Relaxed structures from a DFT study of N on S's site in free-standing monolayer GaS

They can include metastable forms and reference structures, such as a clean host or a free molecule. Learned potentials proposed many of the starting structures, and made any amorphous part.

A slab (Ga72NS71, charge +2, net moment 1 μB), relaxed in rev-vdW-DF2:
144
Lattice="21.6599 0 0 -10.83 18.7581 0 0 0 21" pbc="T T F"
S 0.12 2.015 8.063
S 17.956 2.028 8.217
S 3.631 2.092 8.231
S 1.827 5.24 8.177
S 5.428 5.22 8.228
S 16.222 5.224 8.243
S -1.803 5.32 8.216
S 0.003 8.348 8.242
S 10.828 14.574 8.228
S -9.022 17.694 8.231
S 5.407 17.708 8.241
S 9.01 17.682 8.176
S 7.238 2.092 8.256
S 10.839 2.087 8.257
S 14.444 2.092 8.271
S 9.03 5.213 8.255
S 12.629 5.213 8.268
S -3.615 8.33 8.272
S 3.615 8.341 8.255
S 7.224 8.334 8.279
S 10.833 8.335 8.277
S 14.435 8.341 8.268
S -5.414 11.454 8.258
S -1.804 11.455 8.252
S 1.804 11.467 8.254
S 5.416 11.463 8.285
S 9.03 11.461 8.28
S 12.636 11.458 8.256
S -7.218 14.57 8.255
S -3.597 14.575 8.255
S 0.005 14.587 8.25
S 3.606 14.588 8.253
S 7.219 14.583 8.256
S -5.396 17.704 8.279
S -1.785 17.712 8.254
S 1.813 17.719 8.251
Ga -1.77 3.106 8.418
Ga 3.611 -0.001 9.296
Ga 7.253 0.006 9.332
Ga 5.436 3.145 9.324
Ga 1.849 3.184 9.304
Ga 0.093 6.289 9.337
Ga 3.632 6.256 9.327
Ga 1.812 9.393 9.343
Ga -0.004 12.506 9.349
Ga 3.6 12.511 9.35
Ga -5.404 15.599 9.332
Ga -1.793 15.625 9.345
Ga 1.802 15.634 9.348
Ga 5.407 15.619 9.342
Ga 9.034 15.611 9.327
Ga 12.63 15.604 9.325
Ga 7.235 18.659 9.337
Ga 10.801 18.69 9.304
Ga 10.845 0.003 9.351
Ga 9.042 3.135 9.354
Ga 12.623 3.132 9.363
Ga 16.191 3.18 9.367
Ga 7.228 6.243 9.351
Ga 10.823 6.251 9.363
Ga 14.407 6.271 9.363
Ga 17.976 6.272 9.368
Ga -1.8 9.384 9.353
Ga 5.416 9.374 9.354
Ga 9.031 9.375 9.359
Ga 12.632 9.386 9.364
Ga 16.234 9.386 9.364
Ga -3.606 12.491 9.351
Ga 7.225 12.507 9.354
Ga 10.842 12.504 9.352
Ga 14.441 12.487 9.355
Ga 3.608 18.752 9.352
Ga 3.59 0.011 11.774
Ga 7.24 0.011 11.797
Ga 10.84 0.005 11.812
Ga -0.046 0.222 11.754
Ga 1.589 3.055 11.754
Ga 5.376 3.142 11.787
Ga 9.024 3.134 11.816
Ga 12.628 3.131 11.825
Ga 16.236 3.169 11.824
Ga 3.597 6.213 11.793
Ga 7.214 6.237 11.813
Ga 18.009 6.239 11.824
Ga 0.052 6.267 11.795
Ga 10.819 6.25 11.826
Ga 14.414 6.268 11.829
Ga -1.801 9.38 11.811
Ga 1.808 9.382 11.805
Ga 5.406 9.363 11.819
Ga 9.027 9.378 11.825
Ga 12.632 9.39 11.826
Ga 16.237 9.383 11.826
Ga -3.609 12.494 11.813
Ga -0.005 12.505 11.811
Ga 3.601 12.511 11.813
Ga 7.229 12.52 11.819
Ga 10.841 12.519 11.813
Ga 14.433 12.504 11.816
Ga -5.415 15.608 11.798
Ga -1.798 15.628 11.807
Ga 1.803 15.636 11.811
Ga 5.414 15.628 11.804
Ga 9.054 15.663 11.793
Ga 12.603 15.658 11.788
Ga 7.234 18.705 11.794
Ga 3.611 18.755 11.81
N -0.027 2.099 12.22
Ga -1.578 2.995 12.522
S 3.508 2.099 12.792
S -5.428 17.723 12.823
S -9.089 17.797 12.794
S 18.055 2.045 12.899
S 7.185 2.092 12.873
S 10.826 2.084 12.913
S 14.463 2.087 12.901
S 1.771 5.136 12.867
S -1.769 5.225 12.9
S 5.395 5.202 12.903
S 9.014 5.208 12.919
S 12.629 5.211 12.921
S 16.234 5.217 12.937
S -3.6 8.316 12.901
S 0.004 8.325 12.895
S 3.592 8.301 12.885
S 7.214 8.327 12.894
S 10.829 8.337 12.91
S 14.436 8.342 12.921
S -5.417 11.467 12.914
S -1.805 11.455 12.908
S 1.802 11.458 12.9
S 5.414 11.464 12.882
S 9.031 11.473 12.894
S 12.632 11.474 12.919
S -7.244 14.616 12.876
S -3.611 14.588 12.892
S 0.001 14.589 12.905
S 3.613 14.594 12.9
S 7.242 14.623 12.884
S 10.828 14.611 12.903
S -1.803 17.718 12.892
S 1.813 17.72 12.908
S 5.426 17.718 12.895
S 9.072 17.783 12.867

A slab (Ga128NS127, charge +2, net moment 1 μB), relaxed in r2SCAN+rVV10:
256
Lattice="28.617 0 0 -14.3085 24.783 0 0 0 21" pbc="T T F"
S 0.118 1.997 8.094
S 3.601 2.065 8.201
S 1.812 5.185 8.198
S -12.507 23.731 8.203
S -8.933 23.745 8.247
S 12.512 23.719 8.198
S 24.955 2.013 8.262
S 7.164 2.069 8.266
S 10.736 2.07 8.287
S 14.313 2.07 8.298
S 17.887 2.069 8.296
S 21.462 2.072 8.295
S 5.378 5.168 8.258
S 8.948 5.163 8.283
S 12.523 5.161 8.299
S 16.096 5.163 8.302
S 19.664 5.167 8.3
S 23.227 5.176 8.262
S -1.786 5.261 8.265
S -3.584 8.257 8.299
S 0.007 8.275 8.264
S 3.584 8.27 8.274
S 7.155 8.261 8.291
S 10.732 8.256 8.315
S 14.312 8.257 8.315
S 17.884 8.262 8.305
S 21.454 8.267 8.301
S -5.369 11.356 8.297
S -1.79 11.353 8.29
S 1.792 11.366 8.28
S 5.365 11.36 8.293
S 8.939 11.358 8.322
S 12.522 11.357 8.338
S 16.102 11.358 8.315
S 19.673 11.359 8.302
S -3.579 14.448 8.297
S -7.156 14.451 8.297
S 0.002 14.451 8.296
S 3.58 14.456 8.29
S 7.151 14.458 8.302
S 10.729 14.461 8.322
S 14.313 14.459 8.316
S 17.888 14.455 8.299
S -8.945 17.548 8.287
S -5.368 17.545 8.3
S -1.786 17.547 8.316
S 1.796 17.551 8.305
S 5.367 17.553 8.291
S 8.941 17.555 8.293
S 12.52 17.553 8.291
S 16.099 17.55 8.284
S -10.73 20.643 8.267
S -7.152 20.645 8.283
S 7.15 20.647 8.279
S 10.726 20.642 8.275
S 14.31 20.64 8.26
S -3.574 20.651 8.311
S 0.008 20.654 8.316
S 3.584 20.654 8.296
S 8.933 23.738 8.262
S -5.358 23.752 8.283
S -1.781 23.757 8.3
S 1.796 23.756 8.298
S 5.37 23.755 8.289
Ga -1.745 3.071 8.457
Ga 3.58 0 9.296
Ga 7.151 0.004 9.335
Ga 1.862 3.135 9.302
Ga 5.369 3.096 9.324
Ga 0.105 6.233 9.34
Ga 3.599 6.201 9.33
Ga -12.516 21.684 9.324
Ga -8.947 21.688 9.335
Ga 12.524 21.664 9.33
Ga 10.749 24.674 9.339
Ga 14.312 24.701 9.301
Ga 10.732 0.01 9.36
Ga 14.317 0.009 9.371
Ga 17.892 0.004 9.371
Ga 8.943 3.098 9.358
Ga 12.52 3.097 9.373
Ga 16.096 3.1 9.378
Ga 19.659 3.103 9.376
Ga 23.193 3.152 9.372
Ga 7.16 6.191 9.355
Ga 10.731 6.18 9.373
Ga 14.306 6.186 9.382
Ga 17.872 6.2 9.382
Ga 21.43 6.213 9.372
Ga 24.962 6.216 9.373
Ga -1.78 9.296 9.361
Ga 1.804 9.309 9.35
Ga 5.369 9.296 9.363
Ga 8.936 9.284 9.374
Ga 12.522 9.279 9.381
Ga 16.1 9.292 9.385
Ga 19.662 9.303 9.382
Ga 23.237 9.304 9.375
Ga -7.157 12.392 9.378
Ga -3.578 12.385 9.371
Ga 0.004 12.386 9.365
Ga 3.577 12.395 9.367
Ga 7.14 12.397 9.375
Ga 10.725 12.395 9.379
Ga 14.322 12.396 9.381
Ga 17.893 12.398 9.382
Ga -8.941 15.49 9.374
Ga -5.369 15.478 9.371
Ga -1.788 15.472 9.37
Ga 1.793 15.48 9.37
Ga 5.36 15.493 9.372
Ga 8.931 15.499 9.376
Ga 12.525 15.5 9.374
Ga 16.11 15.497 9.374
Ga -10.731 18.586 9.358
Ga -7.162 18.582 9.361
Ga -3.584 18.579 9.365
Ga 0.01 18.581 9.369
Ga 3.588 18.588 9.37
Ga 7.151 18.586 9.367
Ga 10.73 18.583 9.364
Ga 14.315 18.584 9.356
Ga -5.375 21.691 9.354
Ga -1.785 21.695 9.365
Ga 1.805 21.694 9.37
Ga 5.373 21.686 9.366
Ga 8.936 21.666 9.351
Ga 7.155 24.775 9.362
Ga 3.557 0.014 11.738
Ga -0.013 0.21 11.722
Ga 1.6 3.004 11.723
Ga 7.134 0.009 11.774
Ga 10.721 0.011 11.799
Ga 14.314 0.009 11.81
Ga 17.895 0.005 11.809
Ga 5.304 3.09 11.764
Ga 8.917 3.096 11.796
Ga 12.511 3.095 11.812
Ga 16.098 3.098 11.817
Ga 19.675 3.101 11.814
Ga 23.246 3.138 11.803
Ga 0.066 6.207 11.772
Ga 3.56 6.153 11.772
Ga 7.142 6.181 11.793
Ga 10.722 6.176 11.812
Ga 14.304 6.184 11.82
Ga 17.876 6.198 11.82
Ga 21.442 6.206 11.815
Ga 25 6.177 11.804
Ga -1.779 9.287 11.796
Ga 1.799 9.294 11.79
Ga 5.355 9.277 11.802
Ga 8.929 9.279 11.814
Ga 12.519 9.278 11.822
Ga 16.1 9.292 11.823
Ga 19.666 9.301 11.82
Ga 23.247 9.292 11.814
Ga -7.155 12.392 11.817
Ga -3.577 12.382 11.809
Ga 0.004 12.38 11.804
Ga 3.575 12.388 11.806
Ga 7.136 12.392 11.814
Ga 10.722 12.397 11.821
Ga 14.322 12.4 11.822
Ga 17.893 12.402 11.82
Ga -8.944 15.499 11.812
Ga -5.371 15.481 11.81
Ga -1.789 15.471 11.809
Ga 1.793 15.478 11.809
Ga 5.361 15.492 11.811
Ga 8.933 15.505 11.814
Ga 12.525 15.508 11.814
Ga 16.109 15.507 11.812
Ga -10.742 18.61 11.796
Ga -7.168 18.59 11.799
Ga -3.587 18.582 11.806
Ga 0.009 18.582 11.81
Ga 3.589 18.589 11.809
Ga 7.156 18.592 11.806
Ga 10.74 18.605 11.802
Ga 14.315 18.604 11.794
Ga -12.544 21.744 11.764
Ga -8.96 21.7 11.774
Ga -5.384 21.696 11.793
Ga -1.789 21.697 11.806
Ga 1.805 21.694 11.809
Ga 5.379 21.689 11.804
Ga 8.947 21.679 11.79
Ga 12.546 21.721 11.772
Ga 10.752 24.722 11.77
Ga 7.165 24.779 11.797
N -0.007 2.069 12.206
Ga -1.542 2.957 12.478
S 25.06 2.03 12.835
S 3.475 2.069 12.794
S 7.104 2.069 12.844
S 1.758 5.079 12.824
S -1.748 5.164 12.836
S -10.76 20.694 12.843
S 14.312 20.682 12.85
S -12.573 23.838 12.791
S -8.972 23.768 12.831
S 12.577 23.82 12.822
S 10.71 2.068 12.877
S 14.306 2.067 12.888
S 17.897 2.066 12.89
S 21.495 2.067 12.871
S 5.342 5.145 12.852
S 8.924 5.155 12.879
S 12.512 5.157 12.892
S 16.096 5.16 12.897
S 19.675 5.162 12.891
S 23.246 5.165 12.906
S -3.563 8.232 12.867
S 0.008 8.245 12.862
S 3.56 8.22 12.855
S 7.139 8.244 12.876
S 10.722 8.25 12.876
S 14.309 8.255 12.889
S 17.887 8.26 12.899
S 21.463 8.26 12.89
S -5.361 11.349 12.889
S -1.786 11.341 12.877
S 1.789 11.345 12.879
S 5.354 11.342 12.881
S 8.932 11.354 12.87
S 12.52 11.359 12.863
S 16.103 11.361 12.889
S 19.677 11.361 12.897
S -3.579 14.447 12.882
S 0.002 14.444 12.879
S -7.157 14.458 12.889
S 3.578 14.45 12.887
S 7.15 14.459 12.884
S 10.73 14.468 12.87
S 14.313 14.47 12.877
S 17.887 14.467 12.892
S -1.79 17.549 12.86
S -8.955 17.572 12.877
S -5.376 17.555 12.87
S 1.796 17.551 12.873
S 5.372 17.557 12.887
S 8.951 17.573 12.881
S 12.527 17.576 12.876
S 16.095 17.575 12.879
S -7.173 20.664 12.854
S -3.587 20.658 12.851
S 0.004 20.656 12.859
S 3.589 20.657 12.879
S 7.166 20.659 12.88
S 10.757 20.688 12.855
S -5.385 23.761 12.854
S -1.794 23.759 12.869
S 1.796 23.757 12.881
S 5.383 23.758 12.879
S 8.961 23.753 12.865

A slab (Ga72NS71, charge +1), relaxed in rev-vdW-DF2:
144
Lattice="21.6599 0 0 -10.83 18.7581 0 0 0 21" pbc="T T F"
S 0.128 2.01 8.069
S 17.967 2.027 8.23
S 3.64 2.079 8.182
S 7.234 2.082 8.24
S 1.834 5.23 8.18
S 5.431 5.212 8.235
S 16.225 5.222 8.235
S -1.797 5.312 8.23
S 0.011 8.345 8.238
S 3.623 8.343 8.246
S 1.811 11.466 8.245
S -7.211 14.578 8.239
S -3.6 14.581 8.244
S 3.611 14.582 8.244
S 7.221 14.575 8.245
S 10.837 14.574 8.234
S -9.005 17.693 8.183
S -5.398 17.706 8.218
S -1.793 17.712 8.243
S 5.413 17.702 8.236
S 9.023 17.681 8.178
S 10.836 2.084 8.256
S 14.445 2.089 8.266
S 9.03 5.21 8.255
S 12.63 5.212 8.264
S -3.611 8.33 8.267
S 7.227 8.337 8.255
S 10.831 8.336 8.262
S 14.437 8.34 8.264
S -5.411 11.458 8.256
S -1.801 11.456 8.252
S 5.421 11.46 8.253
S 9.029 11.457 8.254
S 12.639 11.459 8.255
S 0.006 14.586 8.25
S 1.814 17.716 8.251
Ga -1.754 3.097 8.449
Ga 5.424 3.119 9.319
Ga 9.025 3.125 9.347
Ga 1.886 3.159 9.304
Ga 0.108 6.286 9.336
Ga 3.638 6.258 9.322
Ga 7.227 6.253 9.344
Ga -1.793 9.384 9.347
Ga 1.825 9.392 9.337
Ga 5.427 9.38 9.348
Ga -7.219 12.505 9.347
Ga -3.605 12.506 9.345
Ga 0.007 12.504 9.343
Ga 3.617 12.501 9.344
Ga 7.225 12.494 9.348
Ga 10.833 12.499 9.344
Ga -9.014 15.627 9.318
Ga -5.407 15.63 9.327
Ga -1.801 15.629 9.34
Ga 1.809 15.626 9.343
Ga 5.414 15.608 9.336
Ga 9.035 15.606 9.32
Ga 7.245 18.647 9.334
Ga 3.612 18.745 9.346
Ga 10.841 18.671 9.305
Ga -7.207 18.751 9.295
Ga -3.605 18.751 9.328
Ga 0.002 18.753 9.344
Ga 12.62 3.129 9.356
Ga 16.192 3.179 9.362
Ga 10.819 6.257 9.356
Ga 14.409 6.27 9.356
Ga 17.979 6.272 9.363
Ga 9.025 9.379 9.353
Ga 12.625 9.386 9.356
Ga 16.236 9.39 9.357
Ga -0.01 0.206 11.749
Ga 1.621 3.031 11.748
Ga 3.601 0.006 11.757
Ga 7.211 -0.002 11.788
Ga 5.36 3.116 11.781
Ga 9.005 3.124 11.808
Ga 12.626 3.128 11.817
Ga 16.24 3.166 11.816
Ga 3.602 6.215 11.787
Ga 7.213 6.248 11.805
Ga 18.013 6.237 11.817
Ga 0.066 6.265 11.791
Ga 10.815 6.256 11.817
Ga 14.417 6.266 11.821
Ga -5.421 9.386 11.818
Ga -1.794 9.38 11.804
Ga 1.82 9.382 11.799
Ga 5.418 9.37 11.809
Ga 9.022 9.381 11.815
Ga 12.625 9.39 11.817
Ga -7.227 12.523 11.808
Ga -3.609 12.509 11.805
Ga 0.006 12.504 11.804
Ga 3.617 12.501 11.805
Ga 7.23 12.507 11.809
Ga 10.831 12.514 11.804
Ga -5.418 15.64 11.788
Ga -1.806 15.633 11.8
Ga 1.81 15.628 11.804
Ga 5.42 15.617 11.797
Ga -9.042 15.684 11.78
Ga 9.054 15.658 11.785
Ga 3.615 18.748 11.802
Ga 7.243 18.694 11.789
Ga -0.003 18.755 11.804
N -0.009 2.089 12.219
Ga -1.56 2.985 12.49
S 3.513 2.084 12.831
S -9.072 17.8 12.829
S 18.066 2.045 12.878
S 7.181 2.083 12.876
S 10.824 2.082 12.9
S 14.466 2.084 12.891
S 1.78 5.13 12.857
S -1.763 5.217 12.881
S 5.4 5.194 12.882
S 9.014 5.206 12.904
S 12.63 5.21 12.909
S 16.237 5.215 12.931
S -3.597 8.315 12.892
S 0.01 8.326 12.89
S 3.602 8.305 12.882
S 7.217 8.329 12.903
S 10.827 8.338 12.909
S 14.438 8.341 12.909
S -5.416 11.47 12.9
S -1.802 11.456 12.896
S 1.811 11.458 12.897
S 5.42 11.461 12.898
S 9.03 11.469 12.903
S 12.634 11.475 12.904
S -7.238 14.624 12.876
S -3.615 14.594 12.889
S 0.003 14.589 12.893
S 3.618 14.588 12.896
S 7.244 14.613 12.88
S 10.837 14.611 12.881
S -5.433 17.726 12.87
S -1.811 17.718 12.889
S 1.813 17.718 12.894
S 5.43 17.713 12.888
S 9.082 17.778 12.857

A slab (Ga128NS127, charge +1), relaxed in r2SCAN+rVV10:
256
Lattice="28.617 0 0 -14.3085 24.783 0 0 0 21" pbc="T T F"
S 0.12 1.996 8.085
S 3.607 2.062 8.191
S 1.814 5.186 8.197
S -12.502 23.726 8.193
S -8.925 23.74 8.234
S 12.513 23.716 8.194
S 24.956 2.014 8.27
S 7.171 2.066 8.261
S 10.742 2.067 8.294
S 14.314 2.067 8.313
S 17.885 2.068 8.312
S 21.46 2.071 8.305
S 5.384 5.17 8.258
S 8.955 5.166 8.29
S 12.525 5.165 8.313
S 16.094 5.166 8.322
S 19.662 5.168 8.316
S 23.226 5.178 8.272
S -1.786 5.261 8.27
S -3.583 8.26 8.306
S 0.008 8.278 8.268
S 3.59 8.274 8.278
S 7.165 8.267 8.293
S 10.738 8.263 8.314
S 14.309 8.262 8.326
S 17.88 8.264 8.325
S 21.452 8.269 8.317
S -5.368 11.358 8.312
S -1.789 11.357 8.3
S 1.795 11.37 8.289
S 5.372 11.365 8.302
S 8.949 11.36 8.314
S 12.523 11.357 8.323
S 16.096 11.358 8.326
S 19.671 11.36 8.322
S 14.31 14.45 8.314
S -7.153 14.451 8.313
S -3.575 14.452 8.307
S 0.002 14.456 8.304
S 3.582 14.459 8.304
S 7.159 14.454 8.311
S 10.734 14.451 8.314
S 17.887 14.451 8.313
S -8.939 17.545 8.294
S -5.359 17.546 8.298
S 5.367 17.549 8.304
S 8.944 17.544 8.301
S 12.52 17.542 8.293
S 16.1 17.542 8.29
S -1.783 17.55 8.303
S 1.792 17.552 8.305
S -10.723 20.637 8.26
S -7.143 20.642 8.273
S -3.567 20.647 8.292
S 0.007 20.65 8.303
S 7.148 20.641 8.289
S 10.727 20.635 8.277
S 14.312 20.633 8.256
S 3.58 20.65 8.303
S -5.351 23.745 8.273
S -1.778 23.749 8.298
S 8.932 23.735 8.266
S 1.794 23.751 8.307
S 5.367 23.752 8.299
Ga -1.741 3.07 8.46
Ga 1.871 3.131 9.292
Ga 5.377 3.092 9.317
Ga 0.108 6.235 9.341
Ga 3.606 6.203 9.326
Ga -12.509 21.677 9.316
Ga -8.934 21.681 9.329
Ga 12.529 21.657 9.325
Ga 10.752 24.668 9.339
Ga 14.319 24.695 9.293
Ga -10.718 24.776 9.287
Ga -7.147 24.776 9.33
Ga 10.736 -0.002 9.364
Ga 14.31 -0.001 9.382
Ga 8.948 3.097 9.358
Ga 12.52 3.098 9.384
Ga 16.091 3.1 9.394
Ga 19.656 3.102 9.387
Ga 23.192 3.152 9.379
Ga 7.168 6.198 9.357
Ga 10.734 6.197 9.383
Ga 14.303 6.199 9.399
Ga 17.868 6.204 9.399
Ga 21.429 6.215 9.385
Ga 24.964 6.219 9.38
Ga -1.778 9.301 9.368
Ga 1.809 9.313 9.354
Ga 5.381 9.299 9.368
Ga 8.949 9.295 9.383
Ga 12.519 9.295 9.399
Ga 16.089 9.298 9.404
Ga 19.658 9.305 9.399
Ga 23.239 9.307 9.388
Ga -7.159 12.395 9.394
Ga -3.576 12.395 9.383
Ga 0.006 12.395 9.374
Ga 3.586 12.398 9.377
Ga 7.161 12.392 9.387
Ga 10.734 12.39 9.395
Ga 14.307 12.391 9.399
Ga 17.88 12.395 9.399
Ga -8.943 15.489 9.384
Ga -5.364 15.489 9.382
Ga -1.786 15.49 9.38
Ga 1.793 15.489 9.38
Ga 5.37 15.487 9.384
Ga 8.946 15.483 9.387
Ga 12.522 15.483 9.386
Ga 16.098 15.486 9.383
Ga -10.728 18.582 9.358
Ga -7.15 18.585 9.364
Ga -3.573 18.585 9.373
Ga 0.003 18.585 9.379
Ga 3.58 18.583 9.38
Ga 7.156 18.575 9.375
Ga 10.734 18.571 9.368
Ga 14.313 18.574 9.356
Ga -5.36 21.682 9.354
Ga -1.785 21.683 9.373
Ga 1.79 21.682 9.38
Ga 5.366 21.678 9.373
Ga 8.936 21.658 9.352
Ga 3.575 24.78 9.382
Ga 7.153 24.77 9.367
Ga 3.567 0.007 11.727
Ga -0.006 0.208 11.713
Ga 1.606 2.998 11.712
Ga 7.142 -0.001 11.767
Ga 10.724 -0.001 11.801
Ga 14.305 -0.002 11.82
Ga 5.309 3.085 11.757
Ga 8.92 3.094 11.796
Ga 12.509 3.096 11.822
Ga 16.092 3.097 11.832
Ga 19.672 3.099 11.826
Ga 23.247 3.138 11.809
Ga 0.069 6.207 11.772
Ga 3.566 6.153 11.769
Ga 7.149 6.187 11.795
Ga 10.724 6.192 11.822
Ga 14.299 6.196 11.837
Ga 17.871 6.201 11.838
Ga 21.443 6.207 11.828
Ga 25.003 6.179 11.81
Ga -5.368 9.295 11.826
Ga -1.776 9.291 11.803
Ga 1.804 9.295 11.793
Ga 5.367 9.279 11.806
Ga 8.942 9.289 11.822
Ga 12.515 9.294 11.838
Ga 16.089 9.298 11.843
Ga 19.663 9.303 11.838
Ga -7.156 12.396 11.832
Ga -3.574 12.392 11.82
Ga 0.007 12.389 11.812
Ga 3.583 12.39 11.814
Ga 7.156 12.386 11.826
Ga 10.731 12.392 11.834
Ga 14.306 12.396 11.838
Ga 17.881 12.4 11.837
Ga -8.946 15.5 11.822
Ga -5.366 15.493 11.82
Ga -1.786 15.489 11.818
Ga 1.793 15.487 11.819
Ga 5.371 15.486 11.822
Ga 8.948 15.49 11.826
Ga 12.522 15.493 11.825
Ga 16.097 15.498 11.822
Ga -10.739 18.609 11.796
Ga -7.157 18.595 11.801
Ga -3.578 18.589 11.811
Ga 0.002 18.586 11.817
Ga 3.582 18.585 11.819
Ga 7.161 18.582 11.813
Ga 10.745 18.593 11.806
Ga 14.313 18.596 11.794
Ga -12.536 21.739 11.755
Ga -8.948 21.696 11.767
Ga -5.371 21.688 11.792
Ga -1.791 21.685 11.811
Ga 1.79 21.683 11.818
Ga 5.372 21.681 11.812
Ga 8.949 21.672 11.791
Ga 12.553 21.716 11.767
Ga 10.757 24.717 11.77
Ga 3.578 24.78 11.82
Ga 7.164 24.774 11.801
N -0.003 2.067 12.2
Ga -1.538 2.954 12.469
S 25.065 2.028 12.833
S 3.477 2.064 12.784
S 7.105 2.063 12.839
S 1.762 5.074 12.816
S 5.345 5.141 12.846
S -1.744 5.161 12.836
S -10.754 20.696 12.839
S 14.318 20.682 12.845
S -12.568 23.837 12.782
S -8.969 23.765 12.828
S 12.583 23.818 12.816
S 10.708 2.062 12.879
S 14.303 2.063 12.898
S 17.896 2.063 12.9
S 21.498 2.064 12.875
S 8.925 5.153 12.879
S 12.509 5.158 12.902
S 16.094 5.16 12.911
S 19.676 5.161 12.902
S 23.25 5.164 12.913
S -3.559 8.231 12.876
S 0.012 8.243 12.865
S 3.565 8.218 12.854
S 7.145 8.244 12.884
S 10.724 8.254 12.903
S 14.304 8.259 12.914
S 17.885 8.261 12.915
S 21.466 8.26 12.903
S -1.783 11.343 12.885
S 1.793 11.345 12.882
S 5.36 11.342 12.889
S -5.358 11.351 12.9
S 8.94 11.353 12.903
S 12.518 11.36 12.912
S 16.096 11.364 12.914
S 19.675 11.363 12.911
S 0.002 14.448 12.89
S -7.155 14.463 12.898
S -3.575 14.453 12.894
S 3.58 14.45 12.893
S 7.157 14.455 12.899
S 10.735 14.462 12.903
S 14.311 14.467 12.903
S 17.885 14.469 12.902
S -8.952 17.576 12.879
S -5.371 17.561 12.885
S -1.79 17.554 12.889
S 1.792 17.553 12.892
S 5.373 17.555 12.893
S 8.957 17.567 12.888
S 12.53 17.571 12.883
S 16.097 17.575 12.879
S -7.169 20.667 12.861
S -3.586 20.657 12.878
S 0 20.653 12.889
S 3.586 20.655 12.889
S 7.169 20.656 12.881
S 10.763 20.685 12.852
S 8.965 23.75 12.863
S -5.385 23.756 12.861
S -1.797 23.751 12.885
S 1.793 23.751 12.894
S 5.383 23.754 12.884

A slab (Ga72NS71, net moment 1 μB), relaxed in rev-vdW-DF2:
144
Lattice="21.6599 0 0 -10.83 18.7581 0 0 0 21" pbc="T T F"
S 0.001 2.084 8.141
S 3.62 2.081 8.177
S 7.221 2.086 8.205
S 10.83 2.087 8.212
S 14.439 2.086 8.203
S 18.041 2.081 8.177
S -1.807 5.22 8.175
S 1.807 5.221 8.176
S 5.418 5.212 8.195
S 9.026 5.211 8.214
S 12.634 5.212 8.214
S 16.242 5.212 8.195
S -3.613 8.337 8.203
S 0 8.348 8.178
S 3.612 8.337 8.202
S 7.222 8.337 8.213
S 10.83 8.337 8.218
S 14.439 8.337 8.214
S -5.418 11.462 8.212
S -1.807 11.465 8.2
S 1.806 11.465 8.199
S 5.418 11.462 8.21
S 9.026 11.462 8.214
S 12.634 11.462 8.215
S -7.221 14.588 8.205
S -3.61 14.588 8.202
S 0 14.59 8.202
S 3.609 14.588 8.2
S 7.221 14.588 8.203
S 10.83 14.587 8.197
S -9.017 17.71 8.179
S -5.406 17.711 8.182
S -1.803 17.717 8.202
S 1.802 17.716 8.2
S 5.406 17.711 8.179
S 9.018 17.71 8.176
Ga -0.001 0.006 9.249
Ga -1.8 3.124 9.247
Ga 1.802 3.124 9.247
Ga 10.83 0 9.296
Ga 5.41 3.127 9.287
Ga 9.023 3.126 9.303
Ga 12.637 3.126 9.302
Ga 16.25 3.127 9.285
Ga -3.608 6.248 9.285
Ga 3.609 6.248 9.284
Ga 0 6.264 9.266
Ga 7.216 6.251 9.301
Ga 10.83 6.252 9.308
Ga 14.444 6.251 9.301
Ga -5.413 9.377 9.302
Ga -1.802 9.379 9.286
Ga 1.802 9.379 9.286
Ga 5.413 9.378 9.301
Ga 9.025 9.379 9.308
Ga 12.635 9.379 9.308
Ga -7.22 12.508 9.304
Ga -3.61 12.505 9.296
Ga 0 12.505 9.292
Ga 3.61 12.506 9.295
Ga 7.221 12.508 9.302
Ga 10.83 12.51 9.302
Ga -9.028 15.635 9.288
Ga -5.414 15.634 9.29
Ga -1.805 15.632 9.294
Ga 1.805 15.632 9.292
Ga 5.414 15.635 9.287
Ga 9.028 15.636 9.286
Ga -7.21 18.753 9.27
Ga -3.612 18.756 9.289
Ga 3.611 18.756 9.287
Ga 7.21 18.752 9.267
Ga 3.609 0.002 11.729
Ga 7.211 0 11.75
Ga 14.449 0 11.747
Ga 18.051 0 11.726
Ga 0 0.208 11.74
Ga -1.624 3.022 11.738
Ga 1.626 3.023 11.737
Ga 5.368 3.125 11.746
Ga 16.292 3.125 11.743
Ga -3.586 6.212 11.743
Ga 3.586 6.213 11.742
Ga 0 6.252 11.724
Ga -1.801 9.371 11.747
Ga 1.801 9.371 11.746
Ga 5.419 15.64 11.747
Ga -9.047 15.672 11.746
Ga 9.048 15.673 11.745
Ga 10.83 0 11.756
Ga 9.012 3.124 11.764
Ga 12.648 3.124 11.763
Ga 7.209 6.246 11.762
Ga 14.451 6.246 11.762
Ga 10.83 6.25 11.768
Ga -5.407 9.369 11.763
Ga 5.407 9.369 11.761
Ga 9.023 9.38 11.768
Ga 12.637 9.38 11.769
Ga -7.224 12.517 11.764
Ga -3.61 12.505 11.756
Ga 0 12.503 11.752
Ga 3.611 12.505 11.754
Ga 7.225 12.518 11.762
Ga 10.83 12.518 11.763
Ga -5.42 15.639 11.75
Ga -1.807 15.633 11.754
Ga 1.807 15.633 11.753
N 0.001 2.084 12.198
S 3.529 2.082 12.798
S 7.186 2.084 12.838
S 10.83 2.084 12.848
S 14.474 2.084 12.836
S 18.131 2.081 12.795
S -1.762 5.142 12.795
S 1.763 5.143 12.794
S 5.397 5.201 12.847
S 16.263 5.2 12.847
S -3.593 8.307 12.835
S 0 8.324 12.838
S 3.593 8.308 12.834
S -5.415 11.463 12.849
S -1.805 11.457 12.842
S 1.805 11.457 12.841
S 5.415 11.463 12.847
S -7.237 14.618 12.838
S -3.615 14.592 12.844
S 0 14.589 12.843
S 3.616 14.593 12.842
S 7.237 14.619 12.836
S 10.83 14.611 12.848
S -5.426 17.722 12.841
S -1.81 17.719 12.844
S 1.811 17.719 12.843
S 5.426 17.722 12.839
S -9.063 17.787 12.797
S 9.063 17.787 12.797
S 9.018 5.208 12.855
S 12.642 5.208 12.855
S 7.214 8.333 12.854
S 10.83 8.337 12.859
S 14.446 8.332 12.855
S 9.026 11.471 12.855
S 12.634 11.47 12.856
